Relaxed structures from a DFT study of gaseous Hf(SiMe3)Cl3; name: trichloro(trimethylsilyl)hafnium

They can include metastable forms and fragments. An ion may have rearranged or come apart. Learned potentials proposed many of the starting structures.

The neutral form of Hf(SiMe3)Cl3 (3 C, 3 Cl, 9 H, 1 Hf and 1 Si atoms, singlet), relaxed in ωB97X-D3(BJ):
17
pbc="F F F"
Hf -0.574 -1.785 1.629
C -1.038 1.648 0.18
Si 0.043 0.138 -0.126
C 1.852 0.617 0.075
C -0.244 -0.489 -1.877
H -2.106 1.408 0.063
H -0.79 2.448 -0.539
H -0.889 2.049 1.195
H 2.056 1 1.088
H 2.518 -0.242 -0.103
H 2.122 1.408 -0.646
H 0.38 -1.37 -2.095
H -1.297 -0.773 -2.034
H 0.008 0.294 -2.611
Cl 0.881 -3.481 0.989
Cl -2.825 -2.137 1.167
Cl -0.096 -0.734 3.647

The cation of Hf(SiMe3)Cl3 (3 C, 3 Cl, 9 H, 1 Hf and 1 Si atoms, charge +1, doublet), relaxed in ωB97X-D3(BJ):
17
pbc="F F F"
Hf -0.559 -1.718 1.564
C -1.078 1.643 0.244
Si 0.117 0.349 -0.313
C 1.898 0.587 0.113
C -0.278 -0.568 -1.867
H -2.124 1.319 0.139
H -0.935 2.523 -0.412
H -0.891 1.969 1.278
H 2.036 0.945 1.144
H 2.493 -0.325 -0.045
H 2.298 1.364 -0.566
H 0.35 -1.462 -1.999
H -1.34 -0.849 -1.928
H -0.065 0.114 -2.712
Cl 0.916 -3.324 0.86
Cl -2.765 -1.969 1
Cl -0.073 -0.599 3.502

The anion of Hf(SiMe3)Cl3 (3 C, 3 Cl, 9 H, 1 Hf and 1 Si atoms, charge -1, doublet), relaxed in ωB97X-D3(BJ):
17
pbc="F F F"
Hf -0.696 -1.871 1.664
C -0.95 1.683 0.145
Si 0.041 0.069 -0.061
C 1.863 0.628 0.064
C -0.172 -0.414 -1.892
H -2.028 1.509 -0.016
H -0.617 2.455 -0.572
H -0.829 2.083 1.165
H 2.084 1.016 1.072
H 2.546 -0.218 -0.126
H 2.092 1.424 -0.668
H 0.43 -1.307 -2.127
H -1.224 -0.656 -2.118
H 0.145 0.405 -2.564
Cl 0.635 -3.545 0.548
Cl -2.902 -2.837 1.913
Cl -0.42 -0.422 3.572

The neutral form of Hf(SiMe3)Cl2 (3 C, 2 Cl, 9 H, 1 Hf and 1 Si atoms, doublet), relaxed in ωB97X-D3(BJ):
16
pbc="F F F"
Hf -1.815 0.233 2.048
C -0.801 0.278 -1.697
Si 0.042 -0.012 -0.033
C 0.825 -1.728 -0.061
C 1.428 1.258 0.137
H -1.596 -0.46 -1.888
H -0.063 0.197 -2.513
H -1.254 1.281 -1.751
H 0.069 -2.518 -0.197
H 1.367 -1.941 0.874
H 1.545 -1.803 -0.894
H 1.038 2.289 0.129
H 1.997 1.12 1.07
H 2.133 1.159 -0.705
Cl -3.188 2.114 1.827
Cl -1.727 -1.466 3.654

The cation of Hf(SiMe3)Cl2 (3 C, 2 Cl, 9 H, 1 Hf and 1 Si atoms, charge +1, singlet), relaxed in ωB97X-D3(BJ):
16
pbc="F F F"
Hf -0.769 0.614 2.057
C -1.106 0.086 -1.73
Si -0.256 -0.438 -0.171
C 1.063 -1.718 -0.389
C 0.756 1.288 0.517
H -1.741 -0.744 -2.081
H -0.379 0.307 -2.528
H -1.757 0.96 -1.58
H 0.583 -2.678 -0.645
H 1.651 -1.876 0.527
H 1.742 -1.456 -1.216
H 0.231 2.273 0.567
H 1.497 1.214 1.348
H 1.378 1.367 -0.387
Cl -2.85 1.57 1.977
Cl -0.041 -0.77 3.733

The anion of Hf(SiMe3)Cl2 (3 C, 2 Cl, 9 H, 1 Hf and 1 Si atoms, charge -1, triplet), relaxed in ωB97X-D3(BJ):
16
pbc="F F F"
Hf -1.887 0.166 2.116
C -0.739 0.248 -1.735
Si -0.066 0.042 0.047
C 0.801 -1.664 -0.005
C 1.403 1.272 0.061
H -1.513 -0.507 -1.952
H 0.067 0.144 -2.484
H -1.203 1.241 -1.868
H 0.069 -2.477 -0.151
H 1.335 -1.867 0.938
H 1.534 -1.709 -0.832
H 1.045 2.315 0.009
H 1.99 1.172 0.989
H 2.081 1.101 -0.797
Cl -3.055 2.288 2.088
Cl -1.864 -1.765 3.576
